Relaxed structures from a DFT study of these cases:
- a 2-atom Ni cluster on Cu(111)
- a single Ni adatom on Cu(111)
- a 3-atom Ni cluster on Cu(111)
- a 4-atom Ni cluster on Cu(111)
- a 5-atom Ni cluster on Cu(111)
- a 6-atom Ni cluster on Cu(111)

They can include metastable forms and reference structures, such as a clean host or a free molecule. Learned potentials proposed many of the starting structures, and made any amorphous part.

A slab (Cu64Ni4, net moment 3.4 μB), relaxed in r2SCAN+rVV10 with the first 32 atoms held:
68
Lattice="10.0709 0 0 5.0354 8.7217 0 0 0 24.7" pbc="T T F"
Cu 1.259 0.727 2
Cu 3.777 0.727 2
Cu 6.294 0.727 2
Cu 8.812 0.727 2
Cu 2.518 2.907 2
Cu 5.035 2.907 2
Cu 7.553 2.907 2
Cu 10.071 2.907 2
Cu 3.777 5.088 2
Cu 6.294 5.088 2
Cu 8.812 5.088 2
Cu 11.33 5.088 2
Cu 5.035 7.268 2
Cu 7.553 7.268 2
Cu 10.071 7.268 2
Cu 12.589 7.268 2
Cu 2.518 1.454 4.056
Cu 5.035 1.454 4.056
Cu 7.553 1.454 4.056
Cu 10.071 1.454 4.056
Cu 3.777 3.634 4.056
Cu 6.294 3.634 4.056
Cu 8.812 3.634 4.056
Cu 11.33 3.634 4.056
Cu 5.035 5.814 4.056
Cu 7.553 5.814 4.056
Cu 10.071 5.814 4.056
Cu 12.589 5.814 4.056
Cu 6.294 7.995 4.056
Cu 8.812 7.995 4.056
Cu 11.33 7.995 4.056
Cu 13.848 7.995 4.056
Cu 0.015 0.005 6.086
Cu 2.526 0.004 6.085
Cu 5.041 0.003 6.079
Cu 7.571 0.004 6.078
Cu 1.271 2.188 6.098
Cu 3.783 2.183 6.079
Cu 6.306 2.187 6.073
Cu 8.829 2.183 6.079
Cu 2.535 4.365 6.103
Cu 5.048 4.374 6.079
Cu 7.565 4.374 6.079
Cu 10.079 4.365 6.103
Cu 3.788 6.547 6.098
Cu 8.825 6.547 6.098
Cu 6.307 6.551 6.085
Cu 11.342 6.553 6.102
Cu 1.271 0.728 8.127
Cu 3.767 0.721 8.131
Cu 6.307 0.677 8.075
Cu 8.846 0.721 8.131
Cu 2.523 2.906 8.146
Cu 4.999 2.942 8.075
Cu 7.614 2.942 8.075
Cu 10.091 2.906 8.145
Cu 3.792 5.105 8.146
Cu 6.307 5.12 8.132
Cu 8.821 5.105 8.145
Cu 11.342 5.094 8.125
Cu 5.053 7.278 8.127
Cu 7.561 7.277 8.127
Cu 10.073 7.272 8.145
Cu 12.612 7.272 8.146
Ni 5.134 1.51 10.001
Ni 7.479 1.51 10.001
Ni 6.306 3.54 10.002
Ni 6.305 2.185 11.823

A slab (Cu64Ni4, net moment 3.4 μB), relaxed in r2SCAN+rVV10 with the first 32 atoms held:
68
Lattice="10.0709 0 0 5.0354 8.7217 0 0 0 24.7" pbc="T T F"
Cu 1.259 0.727 2
Cu 3.777 0.727 2
Cu 6.294 0.727 2
Cu 8.812 0.727 2
Cu 2.518 2.907 2
Cu 5.035 2.907 2
Cu 7.553 2.907 2
Cu 10.071 2.907 2
Cu 3.777 5.088 2
Cu 6.294 5.088 2
Cu 8.812 5.088 2
Cu 11.33 5.088 2
Cu 5.035 7.268 2
Cu 7.553 7.268 2
Cu 10.071 7.268 2
Cu 12.589 7.268 2
Cu 2.518 1.454 4.056
Cu 5.035 1.454 4.056
Cu 7.553 1.454 4.056
Cu 10.071 1.454 4.056
Cu 3.777 3.634 4.056
Cu 6.294 3.634 4.056
Cu 8.812 3.634 4.056
Cu 11.33 3.634 4.056
Cu 5.035 5.814 4.056
Cu 7.553 5.814 4.056
Cu 10.071 5.814 4.056
Cu 12.589 5.814 4.056
Cu 6.294 7.995 4.056
Cu 8.812 7.995 4.056
Cu 11.33 7.995 4.056
Cu 13.848 7.995 4.056
Cu 0.011 0.006 6.091
Cu 2.531 0.006 6.092
Cu 5.046 0.007 6.077
Cu 7.566 0.007 6.077
Cu 1.271 2.187 6.098
Cu 3.79 2.186 6.092
Cu 6.306 2.198 6.077
Cu 8.823 2.186 6.091
Cu 2.53 4.368 6.092
Cu 5.044 4.365 6.099
Cu 7.569 4.365 6.099
Cu 10.084 4.368 6.092
Cu 3.798 6.542 6.077
Cu 8.814 6.542 6.076
Cu 11.341 6.546 6.077
Cu 6.306 6.552 6.098
Cu 1.271 0.736 8.129
Cu 3.77 0.744 8.139
Cu 8.843 0.744 8.139
Cu 6.306 0.788 8.08
Cu 2.528 2.913 8.129
Cu 5.04 2.918 8.142
Cu 7.573 2.918 8.142
Cu 10.085 2.912 8.129
Cu 3.789 5.085 8.142
Cu 6.307 5.094 8.122
Cu 8.824 5.085 8.142
Cu 11.342 5.072 8.139
Cu 10.035 7.247 8.079
Cu 12.648 7.247 8.08
Cu 5.056 7.279 8.142
Cu 7.557 7.279 8.142
Ni 11.341 6.648 10.015
Ni 10.17 8.676 10.015
Ni 12.511 8.677 10.014
Ni 11.342 8 11.838

A slab (Cu64Ni4, net moment 2.5 μB), relaxed in RPBE with the first 32 atoms held:
68
Lattice="10.3891 0 0 5.1946 8.9972 0 0 0 25.4805" pbc="T T F"
Cu 1.299 0.75 2.063
Cu 3.896 0.75 2.063
Cu 6.493 0.75 2.063
Cu 9.091 0.75 2.063
Cu 2.598 2.999 2.063
Cu 5.194 2.999 2.063
Cu 7.792 2.999 2.063
Cu 10.389 2.999 2.063
Cu 3.896 5.249 2.063
Cu 6.493 5.249 2.063
Cu 9.091 5.249 2.063
Cu 11.688 5.249 2.063
Cu 5.194 7.498 2.063
Cu 7.792 7.498 2.063
Cu 10.389 7.498 2.063
Cu 12.987 7.498 2.063
Cu 2.598 1.5 4.184
Cu 5.194 1.5 4.184
Cu 7.792 1.5 4.184
Cu 10.389 1.5 4.184
Cu 3.896 3.749 4.184
Cu 6.493 3.749 4.184
Cu 9.091 3.749 4.184
Cu 11.688 3.749 4.184
Cu 5.194 5.998 4.184
Cu 7.792 5.998 4.184
Cu 10.389 5.998 4.184
Cu 12.987 5.998 4.184
Cu 6.493 8.248 4.184
Cu 9.091 8.248 4.184
Cu 11.688 8.248 4.184
Cu 14.286 8.248 4.184
Cu 0.001 0.001 6.296
Cu 5.193 0 6.276
Cu 7.792 0 6.282
Cu 1.302 2.248 6.269
Cu 3.888 2.254 6.276
Cu 6.492 2.251 6.275
Cu 9.09 2.253 6.278
Cu 2.599 4.496 6.269
Cu 5.199 4.504 6.286
Cu 7.782 4.494 6.253
Cu 10.395 4.495 6.253
Cu 3.895 6.748 6.295
Cu 6.499 6.745 6.288
Cu 11.684 6.746 6.279
Cu 9.091 6.759 6.254
Cu 7.79 8.992 6.286
Cu 9.068 5.262 8.26
Cu 1.309 0.747 8.391
Cu 9.08 0.742 8.39
Cu 3.898 0.76 8.365
Cu 6.488 0.756 8.369
Cu 10.391 2.935 8.355
Cu 2.603 2.994 8.405
Cu 5.185 2.995 8.364
Cu 7.765 2.984 8.39
Cu 3.899 5.241 8.385
Cu 6.474 5.241 8.417
Cu 11.743 5.276 8.358
Cu 5.203 7.492 8.399
Cu 7.79 7.521 8.412
Cu 10.391 7.527 8.394
Cu 12.988 7.511 8.388
Ni 11.555 3.816 10.308
Ni 9.147 3.862 10.277
Ni 7.914 5.928 10.323
Ni 10.318 5.88 10.28

A slab (Cu64Ni4, net moment 3.3 μB), relaxed in RPBE with the first 32 atoms held:
68
Lattice="10.3891 0 0 5.1946 8.9972 0 0 0 25.4805" pbc="T T F"
Cu 1.299 0.75 2.063
Cu 3.896 0.75 2.063
Cu 6.493 0.75 2.063
Cu 9.091 0.75 2.063
Cu 2.598 2.999 2.063
Cu 5.194 2.999 2.063
Cu 7.792 2.999 2.063
Cu 10.389 2.999 2.063
Cu 3.896 5.249 2.063
Cu 6.493 5.249 2.063
Cu 9.091 5.249 2.063
Cu 11.688 5.249 2.063
Cu 5.194 7.498 2.063
Cu 7.792 7.498 2.063
Cu 10.389 7.498 2.063
Cu 12.987 7.498 2.063
Cu 2.598 1.5 4.184
Cu 5.194 1.5 4.184
Cu 7.792 1.5 4.184
Cu 10.389 1.5 4.184
Cu 3.896 3.749 4.184
Cu 6.493 3.749 4.184
Cu 9.091 3.749 4.184
Cu 11.688 3.749 4.184
Cu 5.194 5.998 4.184
Cu 7.792 5.998 4.184
Cu 10.389 5.998 4.184
Cu 12.987 5.998 4.184
Cu 6.493 8.248 4.184
Cu 9.091 8.248 4.184
Cu 11.688 8.248 4.184
Cu 14.286 8.248 4.184
Cu -0.001 -0.001 6.275
Cu 2.595 -0.001 6.274
Cu 3.892 2.245 6.268
Cu 6.492 2.249 6.259
Cu 9.092 2.245 6.268
Cu 11.686 2.249 6.282
Cu 2.601 4.495 6.287
Cu 5.195 4.502 6.268
Cu 7.788 4.502 6.268
Cu 10.383 4.495 6.287
Cu 6.492 6.748 6.274
Cu 9.09 6.747 6.282
Cu 14.283 6.747 6.282
Cu 11.686 6.753 6.287
Cu 10.383 8.996 6.268
Cu 12.99 8.996 6.268
Cu 6.492 0.691 8.331
Cu 5.143 3.028 8.331
Cu 7.841 3.028 8.331
Cu 1.298 0.743 8.37
Cu 3.88 0.741 8.396
Cu 9.104 0.741 8.396
Cu 2.587 2.99 8.389
Cu 10.397 2.99 8.39
Cu 11.687 5.248 8.369
Cu 3.898 5.26 8.389
Cu 6.492 5.265 8.396
Cu 9.087 5.26 8.389
Cu 5.199 7.5 8.37
Cu 7.786 7.5 8.37
Cu 10.376 7.494 8.389
Cu 12.997 7.494 8.389
Ni 5.305 1.563 10.317
Ni 7.679 1.563 10.317
Ni 6.492 3.62 10.316
Ni 6.492 2.25 12.188

A slab (Cu64Ni5, net moment 4.5 μB), relaxed in r2SCAN+rVV10 with the first 32 atoms held:
69
Lattice="10.0709 0 0 5.0354 8.7217 0 0 0 24.7" pbc="T T F"
Cu 1.259 0.727 2
Cu 3.777 0.727 2
Cu 6.294 0.727 2
Cu 8.812 0.727 2
Cu 2.518 2.907 2
Cu 5.035 2.907 2
Cu 7.553 2.907 2
Cu 10.071 2.907 2
Cu 3.777 5.088 2
Cu 6.294 5.088 2
Cu 8.812 5.088 2
Cu 11.33 5.088 2
Cu 5.035 7.268 2
Cu 7.553 7.268 2
Cu 10.071 7.268 2
Cu 12.589 7.268 2
Cu 2.518 1.454 4.056
Cu 5.035 1.454 4.056
Cu 7.553 1.454 4.056
Cu 10.071 1.454 4.056
Cu 3.777 3.634 4.056
Cu 6.294 3.634 4.056
Cu 8.812 3.634 4.056
Cu 11.33 3.634 4.056
Cu 5.035 5.814 4.056
Cu 7.553 5.814 4.056
Cu 10.071 5.814 4.056
Cu 12.589 5.814 4.056
Cu 6.294 7.995 4.056
Cu 8.812 7.995 4.056
Cu 11.33 7.995 4.056
Cu 13.848 7.995 4.056
Cu 0.009 0.014 6.068
Cu 2.527 0.005 6.081
Cu 3.78 2.186 6.105
Cu 6.308 2.188 6.116
Cu 8.82 2.189 6.091
Cu 11.335 2.195 6.085
Cu 2.525 4.367 6.099
Cu 5.04 4.368 6.094
Cu 7.565 4.363 6.091
Cu 10.075 4.362 6.102
Cu 3.776 6.541 6.076
Cu 6.311 6.542 6.068
Cu 8.827 6.537 6.085
Cu 11.34 6.543 6.099
Cu 10.078 8.721 6.104
Cu 12.598 8.721 6.094
Cu 5.039 7.269 8.026
Cu 3.802 0.741 8.139
Cu 6.296 0.725 8.144
Cu 1.317 0.767 8.101
Cu 8.775 0.756 8.108
Cu 2.522 2.923 8.146
Cu 5.035 2.909 8.145
Cu 6.301 5.04 8.108
Cu 11.33 5.087 8.132
Cu 7.617 7.298 8.101
Cu 10.087 7.263 8.146
Cu 7.569 2.916 8.168
Cu 10.079 2.917 8.162
Cu 3.762 5.081 8.163
Cu 8.825 5.089 8.162
Cu 12.576 7.258 8.162
Ni 10.091 1.291 10.022
Ni 5.106 5.918 10.022
Ni 7.422 5.912 10.021
Ni 6.284 7.989 10.013
Ni 13.973 8.004 10.021

A slab (Cu64Ni5, net moment 4.5 μB), relaxed in r2SCAN+rVV10 with the first 32 atoms held:
69
Lattice="10.0709 0 0 5.0354 8.7217 0 0 0 24.7" pbc="T T F"
Cu 1.259 0.727 2
Cu 3.777 0.727 2
Cu 6.294 0.727 2
Cu 8.812 0.727 2
Cu 2.518 2.907 2
Cu 5.035 2.907 2
Cu 7.553 2.907 2
Cu 10.071 2.907 2
Cu 3.777 5.088 2
Cu 6.294 5.088 2
Cu 8.812 5.088 2
Cu 11.33 5.088 2
Cu 5.035 7.268 2
Cu 7.553 7.268 2
Cu 10.071 7.268 2
Cu 12.589 7.268 2
Cu 2.518 1.454 4.056
Cu 5.035 1.454 4.056
Cu 7.553 1.454 4.056
Cu 10.071 1.454 4.056
Cu 3.777 3.634 4.056
Cu 6.294 3.634 4.056
Cu 8.812 3.634 4.056
Cu 11.33 3.634 4.056
Cu 5.035 5.814 4.056
Cu 7.553 5.814 4.056
Cu 10.071 5.814 4.056
Cu 12.589 5.814 4.056
Cu 6.294 7.995 4.056
Cu 8.812 7.995 4.056
Cu 11.33 7.995 4.056
Cu 13.848 7.995 4.056
Cu 0 0 6.101
Cu 2.525 0.003 6.107
Cu 5.038 0.001 6.084
Cu 7.554 0.01 6.069
Cu 1.264 2.185 6.107
Cu 3.776 2.18 6.111
Cu 6.291 2.186 6.092
Cu 8.815 2.176 6.103
Cu 2.52 4.362 6.084
Cu 5.039 4.355 6.092
Cu 7.551 4.359 6.1
Cu 10.065 4.356 6.086
Cu 3.786 6.537 6.07
Cu 6.292 6.546 6.103
Cu 8.804 6.538 6.086
Cu 11.324 6.538 6.076
Cu 12.601 7.275 8.031
Cu 1.268 0.732 8.136
Cu 6.3 0.778 8.11
Cu 7.562 2.914 8.141
Cu 10.074 2.9 8.147
Cu 3.824 5.066 8.109
Cu 6.304 5.092 8.142
Cu 8.796 5.079 8.136
Cu 11.286 5.056 8.107
Cu 10.021 7.246 8.107
Cu 7.546 7.274 8.148
Cu 3.778 0.73 8.173
Cu 8.834 0.741 8.165
Cu 2.521 2.907 8.171
Cu 5.036 2.907 8.163
Cu 5.057 7.28 8.166
Ni 12.583 4.535 10.034
Ni 13.738 6.537 10.033
Ni 11.357 6.555 10.023
Ni 10.222 8.626 10.036
Ni 12.533 8.626 10.034

A slab (Cu64Ni5, net moment 4.9 μB), relaxed in r2SCAN+rVV10 with the first 32 atoms held:
69
Lattice="10.0709 0 0 5.0354 8.7217 0 0 0 24.7" pbc="T T F"
Cu 1.259 0.727 2
Cu 3.777 0.727 2
Cu 6.294 0.727 2
Cu 8.812 0.727 2
Cu 2.518 2.907 2
Cu 5.035 2.907 2
Cu 7.553 2.907 2
Cu 10.071 2.907 2
Cu 3.777 5.088 2
Cu 6.294 5.088 2
Cu 8.812 5.088 2
Cu 11.33 5.088 2
Cu 5.035 7.268 2
Cu 7.553 7.268 2
Cu 10.071 7.268 2
Cu 12.589 7.268 2
Cu 2.518 1.454 4.056
Cu 5.035 1.454 4.056
Cu 7.553 1.454 4.056
Cu 10.071 1.454 4.056
Cu 3.777 3.634 4.056
Cu 6.294 3.634 4.056
Cu 8.812 3.634 4.056
Cu 11.33 3.634 4.056
Cu 5.035 5.814 4.056
Cu 7.553 5.814 4.056
Cu 10.071 5.814 4.056
Cu 12.589 5.814 4.056
Cu 6.294 7.995 4.056
Cu 8.812 7.995 4.056
Cu 11.33 7.995 4.056
Cu 13.848 7.995 4.056
Cu 2.518 0.011 6.049
Cu 0.009 0.004 6.097
Cu 7.563 0.009 6.104
Cu 1.272 2.189 6.097
Cu 3.785 2.213 6.059
Cu 6.298 2.181 6.111
Cu 8.824 2.187 6.108
Cu 2.526 4.366 6.104
Cu 5.055 4.362 6.12
Cu 7.565 4.377 6.111
Cu 10.079 4.367 6.104
Cu 6.28 6.535 6.059
Cu 8.84 6.54 6.063
Cu 11.351 6.542 6.091
Cu 3.787 6.551 6.105
Cu 10.097 8.716 6.063
Cu 3.812 0.767 7.977
Cu 7.547 7.236 7.976
Cu 8.819 0.732 8.145
Cu 1.24 0.75 8.133
Cu 7.561 2.915 8.132
Cu 10.082 2.918 8.146
Cu 3.788 5.094 8.134
Cu 11.345 5.089 8.144
Cu 10.118 7.254 8.132
Cu 12.606 7.273 8.144
Cu 6.314 0.725 8.182
Cu 2.524 2.92 8.176
Cu 5.04 2.908 8.183
Cu 6.307 5.102 8.183
Cu 8.834 5.09 8.182
Cu 5.038 7.276 8.175
Ni 4.743 0.061 10.032
Ni 2.721 1.232 10.024
Ni 8.622 6.782 10.032
Ni 6.597 7.947 10.023
Ni 8.181 8.37 11.653

A slab (Cu64Ni5, net moment 3.1 μB), relaxed in RPBE with the first 32 atoms held:
69
Lattice="10.3891 0 0 5.1946 8.9972 0 0 0 25.4805" pbc="T T F"
Cu 1.299 0.75 2.063
Cu 3.896 0.75 2.063
Cu 6.493 0.75 2.063
Cu 9.091 0.75 2.063
Cu 2.598 2.999 2.063
Cu 5.194 2.999 2.063
Cu 7.792 2.999 2.063
Cu 10.389 2.999 2.063
Cu 3.896 5.249 2.063
Cu 6.493 5.249 2.063
Cu 9.091 5.249 2.063
Cu 11.688 5.249 2.063
Cu 5.194 7.498 2.063
Cu 7.792 7.498 2.063
Cu 10.389 7.498 2.063
Cu 12.987 7.498 2.063
Cu 2.598 1.5 4.184
Cu 5.194 1.5 4.184
Cu 7.792 1.5 4.184
Cu 10.389 1.5 4.184
Cu 3.896 3.749 4.184
Cu 6.493 3.749 4.184
Cu 9.091 3.749 4.184
Cu 11.688 3.749 4.184
Cu 5.194 5.998 4.184
Cu 7.792 5.998 4.184
Cu 10.389 5.998 4.184
Cu 12.987 5.998 4.184
Cu 6.493 8.248 4.184
Cu 9.091 8.248 4.184
Cu 11.688 8.248 4.184
Cu 14.286 8.248 4.184
Cu 10.389 0.009 6.252
Cu 9.09 2.25 6.281
Cu 3.891 2.25 6.288
Cu 6.496 2.251 6.3
Cu 11.683 2.257 6.271
Cu 2.598 4.501 6.285
Cu 5.194 4.504 6.285
Cu 7.792 4.498 6.281
Cu 10.38 4.493 6.295
Cu 6.501 6.744 6.252
Cu 9.095 6.74 6.27
Cu 11.69 6.747 6.285
Cu 14.275 6.742 6.259
Cu 7.789 8.996 6.272
Cu 10.388 8.993 6.288
Cu 12.991 8.994 6.285
Cu 5.182 7.49 8.265
Cu 6.485 0.742 8.389
Cu 1.35 0.788 8.353
Cu 3.913 0.76 8.383
Cu 9.043 0.778 8.375
Cu 2.592 3.011 8.388
Cu 5.184 2.996 8.39
Cu 7.798 3.003 8.406
Cu 10.388 2.998 8.423
Cu 3.871 5.238 8.416
Cu 6.494 5.194 8.375
Cu 9.089 5.248 8.423
Cu 11.676 5.242 8.376
Cu 7.85 7.523 8.353
Cu 10.397 7.487 8.387
Cu 12.964 7.481 8.416
Ni 10.418 1.294 10.332
Ni 5.255 6.12 10.309
Ni 7.628 6.126 10.332
Ni 6.44 8.217 10.281
Ni 14.421 8.239 10.309

A slab (Cu64Ni5, net moment 4.2 μB), relaxed in RPBE with the first 32 atoms held:
69
Lattice="10.3891 0 0 5.1946 8.9972 0 0 0 25.4805" pbc="T T F"
Cu 1.299 0.75 2.063
Cu 3.896 0.75 2.063
Cu 6.493 0.75 2.063
Cu 9.091 0.75 2.063
Cu 2.598 2.999 2.063
Cu 5.194 2.999 2.063
Cu 7.792 2.999 2.063
Cu 10.389 2.999 2.063
Cu 3.896 5.249 2.063
Cu 6.493 5.249 2.063
Cu 9.091 5.249 2.063
Cu 11.688 5.249 2.063
Cu 5.194 7.498 2.063
Cu 7.792 7.498 2.063
Cu 10.389 7.498 2.063
Cu 12.987 7.498 2.063
Cu 2.598 1.5 4.184
Cu 5.194 1.5 4.184
Cu 7.792 1.5 4.184
Cu 10.389 1.5 4.184
Cu 3.896 3.749 4.184
Cu 6.493 3.749 4.184
Cu 9.091 3.749 4.184
Cu 11.688 3.749 4.184
Cu 5.194 5.998 4.184
Cu 7.792 5.998 4.184
Cu 10.389 5.998 4.184
Cu 12.987 5.998 4.184
Cu 6.493 8.248 4.184
Cu 9.091 8.248 4.184
Cu 11.688 8.248 4.184
Cu 14.286 8.248 4.184
Cu 2.585 0.006 6.231
Cu 3.893 2.275 6.246
Cu 6.468 6.737 6.245
Cu 7.787 0.003 6.292
Cu 6.484 2.24 6.3
Cu 9.09 2.249 6.292
Cu 1.299 2.251 6.285
Cu 2.594 4.493 6.292
Cu 5.205 4.492 6.307
Cu 7.794 4.51 6.3
Cu 10.383 4.5 6.292
Cu 9.108 6.742 6.25
Cu 11.696 6.742 6.277
Cu 3.898 6.752 6.292
Cu 5.193 8.994 6.285
Cu 10.402 8.984 6.25
Cu 3.919 0.781 8.217
Cu 7.775 7.461 8.217
Cu 6.495 0.736 8.446
Cu 9.082 0.749 8.387
Cu 1.263 0.77 8.39
Cu 2.591 2.997 8.44
Cu 5.187 2.992 8.435
Cu 7.787 3.001 8.375
Cu 10.385 3.006 8.387
Cu 3.898 5.247 8.378
Cu 11.696 5.241 8.387
Cu 6.496 5.258 8.435
Cu 9.103 5.253 8.446
Cu 5.193 7.504 8.439
Cu 10.43 7.474 8.391
Cu 12.996 7.494 8.387
Ni 4.854 0.054 10.326
Ni 2.807 1.239 10.317
Ni 8.873 7.015 10.326
Ni 6.822 8.195 10.317
Ni 8.431 8.627 12.005

A slab (Cu64Ni6, net moment 5.1 μB), relaxed in r2SCAN+rVV10 with the first 32 atoms held:
70
Lattice="10.0709 0 0 5.0354 8.7217 0 0 0 24.7" pbc="T T F"
Cu 1.259 0.727 2
Cu 3.777 0.727 2
Cu 6.294 0.727 2
Cu 8.812 0.727 2
Cu 2.518 2.907 2
Cu 5.035 2.907 2
Cu 7.553 2.907 2
Cu 10.071 2.907 2
Cu 3.777 5.088 2
Cu 6.294 5.088 2
Cu 8.812 5.088 2
Cu 11.33 5.088 2
Cu 5.035 7.268 2
Cu 7.553 7.268 2
Cu 10.071 7.268 2
Cu 12.589 7.268 2
Cu 2.518 1.454 4.056
Cu 5.035 1.454 4.056
Cu 7.553 1.454 4.056
Cu 10.071 1.454 4.056
Cu 3.777 3.634 4.056
Cu 6.294 3.634 4.056
Cu 8.812 3.634 4.056
Cu 11.33 3.634 4.056
Cu 5.035 5.814 4.056
Cu 7.553 5.814 4.056
Cu 10.071 5.814 4.056
Cu 12.589 5.814 4.056
Cu 6.294 7.995 4.056
Cu 8.812 7.995 4.056
Cu 11.33 7.995 4.056
Cu 13.848 7.995 4.056
Cu 0.012 0.013 6.094
Cu 2.523 0.013 6.094
Cu 5.037 0.008 6.11
Cu 7.569 0.009 6.11
Cu 1.267 2.185 6.112
Cu 3.776 2.183 6.094
Cu 6.302 2.186 6.088
Cu 8.829 2.183 6.094
Cu 2.52 4.358 6.094
Cu 5.033 4.359 6.068
Cu 7.571 4.359 6.068
Cu 10.085 4.358 6.094
Cu 3.786 6.545 6.088
Cu 8.819 6.545 6.088
Cu 11.338 6.538 6.11
Cu 6.302 6.557 6.068
Cu 6.302 5.092 8.014
Cu 6.303 0.718 8.141
Cu 5.039 2.862 8.115
Cu 7.567 2.862 8.115
Cu 3.74 5.113 8.115
Cu 8.866 5.113 8.115
Cu 5.004 7.302 8.115
Cu 7.603 7.302 8.115
Cu 10.091 7.279 8.14
Cu 12.586 7.279 8.141
Cu 1.267 0.737 8.172
Cu 3.776 0.737 8.169
Cu 8.831 0.737 8.169
Cu 2.521 2.909 8.172
Cu 10.085 2.909 8.172
Cu 11.338 5.081 8.169
Ni 3.933 3.724 10.032
Ni 6.301 3.717 10.02
Ni 8.671 3.725 10.032
Ni 5.111 5.779 10.02
Ni 7.491 5.779 10.019
Ni 6.302 7.827 10.032

A slab (Cu64Ni6, net moment 5.1 μB), relaxed in r2SCAN+rVV10 with the first 32 atoms held:
70
Lattice="10.0709 0 0 5.0354 8.7217 0 0 0 24.7" pbc="T T F"
Cu 1.259 0.727 2
Cu 3.777 0.727 2
Cu 6.294 0.727 2
Cu 8.812 0.727 2
Cu 2.518 2.907 2
Cu 5.035 2.907 2
Cu 7.553 2.907 2
Cu 10.071 2.907 2
Cu 3.777 5.088 2
Cu 6.294 5.088 2
Cu 8.812 5.088 2
Cu 11.33 5.088 2
Cu 5.035 7.268 2
Cu 7.553 7.268 2
Cu 10.071 7.268 2
Cu 12.589 7.268 2
Cu 2.518 1.454 4.056
Cu 5.035 1.454 4.056
Cu 7.553 1.454 4.056
Cu 10.071 1.454 4.056
Cu 3.777 3.634 4.056
Cu 6.294 3.634 4.056
Cu 8.812 3.634 4.056
Cu 11.33 3.634 4.056
Cu 5.035 5.814 4.056
Cu 7.553 5.814 4.056
Cu 10.071 5.814 4.056
Cu 12.589 5.814 4.056
Cu 6.294 7.995 4.056
Cu 8.812 7.995 4.056
Cu 11.33 7.995 4.056
Cu 13.848 7.995 4.056
Cu 0.006 0.006 6.102
Cu 5.038 0.006 6.101
Cu 7.56 0.005 6.103
Cu 1.28 2.175 6.065
Cu 3.79 2.18 6.086
Cu 6.303 2.186 6.103
Cu 8.81 2.181 6.079
Cu 2.531 4.366 6.083
Cu 5.046 4.366 6.109
Cu 7.556 4.359 6.079
Cu 10.089 4.367 6.062
Cu 3.785 6.549 6.113
Cu 6.31 6.551 6.117
Cu 8.82 6.557 6.078
Cu 11.335 6.554 6.09
Cu 7.566 8.717 6.101
Cu 10.08 2.894 8.028
Cu 8.822 5.097 8.033
Cu 1.265 0.679 8.116
Cu 6.294 0.734 8.134
Cu 2.577 2.944 8.108
Cu 5.047 2.906 8.145
Cu 3.797 5.104 8.148
Cu 11.384 5.127 8.116
Cu 3.786 0.737 8.166
Cu 8.798 0.722 8.165
Cu 7.537 2.901 8.17
Cu 6.29 5.09 8.16
Cu 5.041 7.267 8.171
Cu 7.57 7.279 8.203
Cu 10.086 7.297 8.155
Cu 12.593 7.284 8.153
Ni 2.379 1.56 10.031
Ni 10.133 1.563 10.033
Ni 11.296 3.612 10.018
Ni 8.935 3.672 10.021
Ni 10.026 5.731 10.034
Ni 7.712 5.665 10.052

A slab (Cu64Ni6, net moment 5.3 μB), relaxed in r2SCAN+rVV10 with the first 32 atoms held:
70
Lattice="10.0709 0 0 5.0354 8.7217 0 0 0 24.7" pbc="T T F"
Cu 1.259 0.727 2
Cu 3.777 0.727 2
Cu 6.294 0.727 2
Cu 8.812 0.727 2
Cu 2.518 2.907 2
Cu 5.035 2.907 2
Cu 7.553 2.907 2
Cu 10.071 2.907 2
Cu 3.777 5.088 2
Cu 6.294 5.088 2
Cu 8.812 5.088 2
Cu 11.33 5.088 2
Cu 5.035 7.268 2
Cu 7.553 7.268 2
Cu 10.071 7.268 2
Cu 12.589 7.268 2
Cu 2.518 1.454 4.056
Cu 5.035 1.454 4.056
Cu 7.553 1.454 4.056
Cu 10.071 1.454 4.056
Cu 3.777 3.634 4.056
Cu 6.294 3.634 4.056
Cu 8.812 3.634 4.056
Cu 11.33 3.634 4.056
Cu 5.035 5.814 4.056
Cu 7.553 5.814 4.056
Cu 10.071 5.814 4.056
Cu 12.589 5.814 4.056
Cu 6.294 7.995 4.056
Cu 8.812 7.995 4.056
Cu 11.33 7.995 4.056
Cu 13.848 7.995 4.056
Cu 0.019 0.011 6.031
Cu 3.773 2.179 6.122
Cu 6.294 2.176 6.11
Cu 8.802 2.215 6.063
Cu 11.323 2.184 6.111
Cu 7.532 4.349 6.134
Cu 5.031 4.362 6.11
Cu 10.065 4.365 6.1
Cu 12.585 4.361 6.093
Cu 6.319 6.515 6.063
Cu 8.813 6.534 6.099
Cu 11.337 6.545 6.09
Cu 13.842 6.541 6.08
Cu 7.553 8.714 6.111
Cu 10.069 8.719 6.092
Cu 12.585 8.717 6.08
Cu 8.873 0.783 7.983
Cu 5.115 7.293 7.982
Cu 6.26 0.726 8.143
Cu 3.759 5.058 8.143
Cu 8.778 5.068 8.141
Cu 11.285 5.074 8.13
Cu 10.037 7.236 8.129
Cu 12.634 7.294 8.144
Cu 1.296 0.748 8.171
Cu 3.784 0.715 8.159
Cu 2.511 2.92 8.159
Cu 5.035 2.907 8.161
Cu 7.54 2.875 8.223
Cu 10.063 2.914 8.171
Cu 6.26 5.093 8.223
Cu 7.556 7.258 8.172
Ni 7.754 0.919 10.037
Ni 4.674 6.256 10.037
Ni 14.899 8.602 9.951
Ni 12.471 5.817 10.056
Ni 11.273 7.89 10.056
Ni 13.243 7.646 11.265
